Relaxed point defects in Co14Ni (P42/mnm)

Each is one defect in a periodic cell, named by the atoms that it adds and removes. Nearby atoms may have rearranged, and its site needn't be the most stable one. Unless it was free, the lattice is the bulk crystal's, which may come from another functional.

One interstitial P atom (Co84Ni6P, net moment 158.5 μB), relaxed in r2SCAN with the lattice free:
91
Lattice="8.5477 0.0649 0.0531 0.0649 8.5477 0.0532 0.084 0.0839 13.5886" pbc="T T T"
Co 4.056 1.205 0.103
Co 1.209 4.052 0.103
Co 8.045 2.346 0.239
Co 3.517 3.513 0.157
Co 2.35 8.041 0.239
P 8.334 8.33 1.019
Co 6.78 6.776 1.063
Co 5.894 2.814 1.195
Co 2.818 5.89 1.195
Co 1.495 1.491 1.255
Co 5.506 0.381 2.209
Co 0.385 5.502 2.209
Co 3.758 2.073 2.33
Co 2.077 3.754 2.33
Co 8.308 3.314 2.42
Ni 4.343 4.339 2.353
Co 6.587 4.884 2.424
Co 4.888 6.584 2.424
Co 3.318 8.304 2.42
Co 7.745 1.072 2.636
Co 1.076 7.741 2.636
Co 7.174 7.17 3.36
Co 1.644 1.64 3.515
Co 5.859 2.768 3.478
Co 2.772 5.855 3.478
Ni 0.057 0.053 4.649
Co 6.325 0.629 4.57
Co 4.014 1.206 4.598
Co 3.497 3.493 4.599
Co 1.21 4.01 4.598
Co 7.47 4.717 4.615
Co 5.169 5.165 4.616
Co 0.633 6.321 4.57
Co 4.721 7.466 4.615
Co 8.049 2.389 4.666
Co 2.393 8.045 4.666
Co 5.895 2.802 5.722
Co 2.806 5.891 5.722
Co 7.046 7.042 5.669
Co 1.591 1.587 5.797
Co 5.44 0.378 6.773
Co 7.707 0.944 6.841
Co 3.761 2.074 6.848
Co 2.077 3.757 6.848
Ni 4.336 4.332 6.848
Co 0.382 5.436 6.773
Co 0.948 7.703 6.842
Co 8.29 3.22 6.892
Co 6.591 4.901 6.878
Co 4.905 6.587 6.878
Co 3.224 8.286 6.892
Co 7.076 7.072 7.913
Co 5.846 2.773 7.993
Co 2.777 5.842 7.993
Co 1.623 1.619 8.055
Co 6.241 0.605 9.009
Co 0.609 6.237 9.009
Ni 8.611 8.607 9.028
Co 3.925 1.19 9.118
Co 8.03 2.333 9.091
Co 3.515 3.511 9.087
Co 1.194 3.921 9.118
Co 7.465 4.648 9.131
Co 5.182 5.178 9.121
Co 4.652 7.461 9.131
Co 2.337 8.026 9.091
Co 5.922 2.82 10.238
Co 2.824 5.918 10.238
Co 7.025 7.021 10.188
Co 1.479 1.475 10.404
Co 7.515 0.928 10.971
Co 0.932 7.511 10.971
Co 3.826 2.105 11.264
Co 2.109 3.822 11.264
Co 5.358 0.372 11.4
Ni 4.354 4.35 11.412
Co 6.618 4.91 11.394
Co 0.376 5.354 11.4
Co 4.914 6.614 11.394
Co 8.334 3.086 11.534
Co 3.09 8.33 11.534
Co 7.208 7.204 12.407
Co 5.919 2.802 12.531
Co 2.806 5.915 12.531
Ni 0.436 0.432 12.6
Co 2.041 2.037 12.664
Co 6.529 0.672 13.558
Co 7.539 4.728 13.606
Co 5.234 5.23 13.615
Co 0.676 6.525 13.558
Co 4.732 7.535 13.606
